Relaxed structures: Ag3Ga2AlSe6

In Ag3Ga2AlSe6, one Ga atom in 4 (site 2 of 3) was replaced by Zn, Hg or Tl. All runs used one cell of 24 atoms, in which the atoms and the lattice relaxed.

Ag3Ga2AlSe6 (I-4), relaxed in r2SCAN+D4:
{"group": "I-4", "cell": {"a": 5.99, "c": 32.714}, "sites": [["Ag", "2b", 0, 0, 0.5], ["Ag", "2d", 0, 0.5, 0.75], ["Ag", "4e", 0, 0, 0.166], ["Ag", "4f", 0, 0.5, 0.0832], ["Al", "4f", 0, 0.5, 0.5832], ["Ga", "2a", 0, 0, 0], ["Ga", "2c", 0, 0.5, 0.25], ["Ga", "4e", 0, 0, 0.3334], ["Se", "8g", 0.2153, 0.7493, 0.6245], ["Se", "8g", 0.2157, 0.749, 0.9581], ["Se", "8g", 0.2186, 0.7496, 0.2918]]}

Ag3Ga2AlSe6 (I-4), relaxed in HSE12s:
{"group": "I-4", "cell": {"a": 6.031, "c": 32.977}, "sites": [["Ag", "2a", 0, 0, 0], ["Ag", "2c", 0, 0.5, 0.25], ["Ag", "4e", 0, 0, 0.3343], ["Ag", "4f", 0, 0.5, 0.5831], ["Al", "4f", 0, 0.5, 0.0832], ["Ga", "2b", 0, 0, 0.5], ["Ga", "2d", 0, 0.5, 0.75], ["Ga", "4e", 0, 0, 0.1667], ["Se", "8g", 0.2116, 0.7496, 0.1244], ["Se", "8g", 0.212, 0.7488, 0.4581], ["Se", "8g", 0.2154, 0.7493, 0.7918]]}

Ag3Ga2AlSe6 (I-4), relaxed in HSE06:
{"group": "I-4", "cell": {"a": 6.022, "c": 33.109}, "sites": [["Ag", "2a", 0, 0, 0], ["Ag", "2c", 0, 0.5, 0.25], ["Ag", "4e", 0, 0, 0.3342], ["Ag", "4f", 0, 0.5, 0.5831], ["Al", "4f", 0, 0.5, 0.0832], ["Ga", "2b", 0, 0, 0.5], ["Ga", "2d", 0, 0.5, 0.75], ["Ga", "4e", 0, 0, 0.1666], ["Se", "8g", 0.2134, 0.7495, 0.1244], ["Se", "8g", 0.2138, 0.7488, 0.4581], ["Se", "8g", 0.2171, 0.7494, 0.7918]]}

Zn substituting for Ga (site 2 of 3) in Ag3Ga2AlSe6 (I-4), 1 in 4, relaxed in r2SCAN:
{"group": "I-4", "cell": {"a": 5.994, "c": 32.96}, "sites": [["Ag", "2a", 0, 0, 0], ["Ag", "2c", 0, 0.5, 0.25], ["Ag", "4e", 0, 0, 0.3337], ["Ag", "4f", 0, 0.5, 0.5823], ["Al", "4f", 0, 0.5, 0.0842], ["Ga", "2b", 0, 0, 0.5], ["Ga", "4e", 0, 0, 0.1681], ["Se", "8g", 0.2147, 0.7473, 0.4581], ["Se", "8g", 0.2179, 0.7526, 0.1244], ["Se", "8g", 0.2226, 0.751, 0.7921], ["Zn", "2d", 0, 0.5, 0.75]]}

Zn substituting for Ga (site 2 of 3) in Ag3Ga2AlSe6 (I-4), 1 in 4, relaxed in PBEsol:
{"group": "I-4", "cell": {"a": 5.901, "c": 33.203}, "sites": [["Ag", "2a", 0, 0, 0], ["Ag", "2c", 0, 0.5, 0.25], ["Ag", "4e", 0, 0, 0.3341], ["Ag", "4f", 0, 0.5, 0.5824], ["Al", "4f", 0, 0.5, 0.0844], ["Ga", "2b", 0, 0, 0.5], ["Ga", "4e", 0, 0, 0.1685], ["Se", "8g", 0.2218, 0.7473, 0.4581], ["Se", "8g", 0.2244, 0.7535, 0.1246], ["Se", "8g", 0.229, 0.7491, 0.7918], ["Zn", "2d", 0, 0.5, 0.75]]}

Zn substituting for Ga (site 2 of 3) in Ag3Ga2AlSe6 (I-4), 1 in 4, relaxed in r2SCAN+D4:
{"group": "I-4", "cell": {"a": 5.975, "c": 32.741}, "sites": [["Ag", "2a", 0, 0, 0], ["Ag", "2c", 0, 0.5, 0.25], ["Ag", "4e", 0, 0, 0.3338], ["Ag", "4f", 0, 0.5, 0.5822], ["Al", "4f", 0, 0.5, 0.0843], ["Ga", "2b", 0, 0, 0.5], ["Ga", "4e", 0, 0, 0.1682], ["Se", "8g", 0.215, 0.7471, 0.4581], ["Se", "8g", 0.2184, 0.753, 0.1244], ["Se", "8g", 0.2231, 0.7507, 0.792], ["Zn", "2d", 0, 0.5, 0.75]]}

Hg substituting for Ga (site 2 of 3) in Ag3Ga2AlSe6 (I-4), 1 in 4, spin-polarized, relaxed in r2SCAN:
{"group": "I-4", "cell": {"a": 5.995, "c": 33.739}, "sites": [["Ag", "2a", 0, 0, 0], ["Ag", "2c", 0, 0.5, 0.25], ["Ag", "4e", 0, 0, 0.338], ["Ag", "4f", 0, 0.5, 0.5796], ["Al", "4f", 0, 0.5, 0.0826], ["Ga", "2b", 0, 0, 0.5], ["Ga", "4e", 0, 0, 0.1642], ["Hg", "2d", 0, 0.5, 0.75], ["Se", "8g", 0.2135, 0.7462, 0.4591], ["Se", "8g", 0.2195, 0.7546, 0.1214], ["Se", "8g", 0.2347, 0.2376, 0.2035]]}

Hg substituting for Ga (site 2 of 3) in Ag3Ga2AlSe6 (I-4), 1 in 4, spin-polarized, relaxed in PBEsol:
{"group": "I-4", "cell": {"a": 5.901, "c": 33.953}, "sites": [["Ag", "2a", 0, 0, 0], ["Ag", "2c", 0, 0.5, 0.25], ["Ag", "4e", 0, 0, 0.3381], ["Ag", "4f", 0, 0.5, 0.5798], ["Al", "4f", 0, 0.5, 0.0829], ["Ga", "2b", 0, 0, 0.5], ["Ga", "4e", 0, 0, 0.1649], ["Hg", "2d", 0, 0.5, 0.75], ["Se", "8g", 0.2205, 0.7462, 0.459], ["Se", "8g", 0.2259, 0.7555, 0.1218], ["Se", "8g", 0.2371, 0.2439, 0.204]]}

Hg substituting for Ga (site 2 of 3) in Ag3Ga2AlSe6 (I-4), 1 in 4, spin-polarized, relaxed in r2SCAN+D4:
{"group": "I-4", "cell": {"a": 5.975, "c": 33.512}, "sites": [["Ag", "2a", 0, 0, 0], ["Ag", "2c", 0, 0.5, 0.25], ["Ag", "4e", 0, 0, 0.3381], ["Ag", "4f", 0, 0.5, 0.5794], ["Al", "4f", 0, 0.5, 0.0828], ["Ga", "2b", 0, 0, 0.5], ["Ga", "4e", 0, 0, 0.1644], ["Hg", "2d", 0, 0.5, 0.75], ["Se", "8g", 0.2138, 0.746, 0.4591], ["Se", "8g", 0.2201, 0.7551, 0.1214], ["Se", "8g", 0.235, 0.2384, 0.2035]]}

Hg substituting for Ga (site 2 of 3) in Ag3Ga2AlSe6 (I-4), 1 in 4, spin-polarized, relaxed in HSE12s:
{"group": "I-4", "cell": {"a": 6.016, "c": 33.758}, "sites": [["Ag", "2a", 0, 0, 0], ["Ag", "2c", 0, 0.5, 0.25], ["Ag", "4e", 0, 0, 0.3379], ["Ag", "4f", 0, 0.5, 0.5799], ["Al", "4f", 0, 0.5, 0.0824], ["Ga", "2b", 0, 0, 0.5], ["Ga", "4e", 0, 0, 0.1641], ["Hg", "2d", 0, 0.5, 0.75], ["Se", "8g", 0.2111, 0.7466, 0.459], ["Se", "8g", 0.2163, 0.7537, 0.1214], ["Se", "8g", 0.2338, 0.765, 0.7965]]}

Hg substituting for Ga (site 2 of 3) in Ag3Ga2AlSe6 (I-4), 1 in 4, spin-polarized, relaxed in HSE06:
{"group": "I-4", "cell": {"a": 6.007, "c": 33.876}, "sites": [["Ag", "2a", 0, 0, 0], ["Ag", "2c", 0, 0.5, 0.25], ["Ag", "4e", 0, 0, 0.338], ["Ag", "4f", 0, 0.5, 0.5799], ["Al", "4f", 0, 0.5, 0.0825], ["Ga", "2b", 0, 0, 0.5], ["Ga", "4e", 0, 0, 0.1642], ["Hg", "2d", 0, 0.5, 0.75], ["Se", "8g", 0.2127, 0.7465, 0.459], ["Se", "8g", 0.2178, 0.7539, 0.1214], ["Se", "8g", 0.2354, 0.2357, 0.2036]]}

Tl substituting for Ga (site 2 of 3) in Ag3Ga2AlSe6 (I-4), 1 in 4, relaxed in r2SCAN:
{"group": "I-4", "cell": {"a": 6.034, "c": 33.617}, "sites": [["Ag", "2a", 0, 0, 0], ["Ag", "2c", 0, 0.5, 0.25], ["Ag", "4e", 0, 0, 0.3388], ["Ag", "4f", 0, 0.5, 0.5797], ["Al", "4f", 0, 0.5, 0.0816], ["Ga", "2b", 0, 0, 0.5], ["Ga", "4e", 0, 0, 0.1625], ["Se", "8g", 0.2134, 0.7475, 0.4592], ["Se", "8g", 0.217, 0.7525, 0.1209], ["Se", "8g", 0.2322, 0.2369, 0.2027], ["Tl", "2d", 0, 0.5, 0.75]]}

Tl substituting for Ga (site 2 of 3) in Ag3Ga2AlSe6 (I-4), 1 in 4, relaxed in PBEsol:
{"group": "I-4", "cell": {"a": 5.939, "c": 33.851}, "sites": [["Ag", "2a", 0, 0, 0], ["Ag", "2c", 0, 0.5, 0.25], ["Ag", "4e", 0, 0, 0.3386], ["Ag", "4f", 0, 0.5, 0.58], ["Al", "4f", 0, 0.5, 0.0818], ["Ga", "2b", 0, 0, 0.5], ["Ga", "4e", 0, 0, 0.163], ["Se", "8g", 0.2207, 0.7475, 0.4592], ["Se", "8g", 0.2241, 0.753, 0.1212], ["Se", "8g", 0.2329, 0.2442, 0.203], ["Tl", "2d", 0, 0.5, 0.75]]}

Tl substituting for Ga (site 2 of 3) in Ag3Ga2AlSe6 (I-4), 1 in 4, relaxed in r2SCAN+D4:
{"group": "I-4", "cell": {"a": 6.011, "c": 33.435}, "sites": [["Ag", "2a", 0, 0, 0], ["Ag", "2c", 0, 0.5, 0.25], ["Ag", "4e", 0, 0, 0.3389], ["Ag", "4f", 0, 0.5, 0.5796], ["Al", "4f", 0, 0.5, 0.0817], ["Ga", "2b", 0, 0, 0.5], ["Ga", "4e", 0, 0, 0.1626], ["Se", "8g", 0.2139, 0.7473, 0.4592], ["Se", "8g", 0.2177, 0.7528, 0.1209], ["Se", "8g", 0.2325, 0.2376, 0.2028], ["Tl", "2d", 0, 0.5, 0.75]]}

Tl substituting for Ga (site 2 of 3) in Ag3Ga2AlSe6 (I-4), 1 in 4, relaxed in HSE12s:
{"group": "I-4", "cell": {"a": 6.057, "c": 33.589}, "sites": [["Ag", "2a", 0, 0, 0], ["Ag", "2c", 0, 0.5, 0.25], ["Ag", "4e", 0, 0, 0.3384], ["Ag", "4f", 0, 0.5, 0.5801], ["Al", "4f", 0, 0.5, 0.0816], ["Ga", "2b", 0, 0, 0.5], ["Ga", "4e", 0, 0, 0.1627], ["Se", "8g", 0.2106, 0.7477, 0.4591], ["Se", "8g", 0.2137, 0.7518, 0.1212], ["Se", "8g", 0.2315, 0.7661, 0.7968], ["Tl", "2d", 0, 0.5, 0.75]]}

Tl substituting for Ga (site 2 of 3) in Ag3Ga2AlSe6 (I-4), 1 in 4, relaxed in HSE06:
{"group": "I-4", "cell": {"a": 6.048, "c": 33.723}, "sites": [["Ag", "2a", 0, 0, 0], ["Ag", "2c", 0, 0.5, 0.25], ["Ag", "4e", 0, 0, 0.3385], ["Ag", "4f", 0, 0.5, 0.5801], ["Al", "4f", 0, 0.5, 0.0816], ["Ga", "2b", 0, 0, 0.5], ["Ga", "4e", 0, 0, 0.1627], ["Se", "8g", 0.2123, 0.7477, 0.4591], ["Se", "8g", 0.2153, 0.7519, 0.1212], ["Se", "8g", 0.2337, 0.7662, 0.7968], ["Tl", "2d", 0, 0.5, 0.75]]}
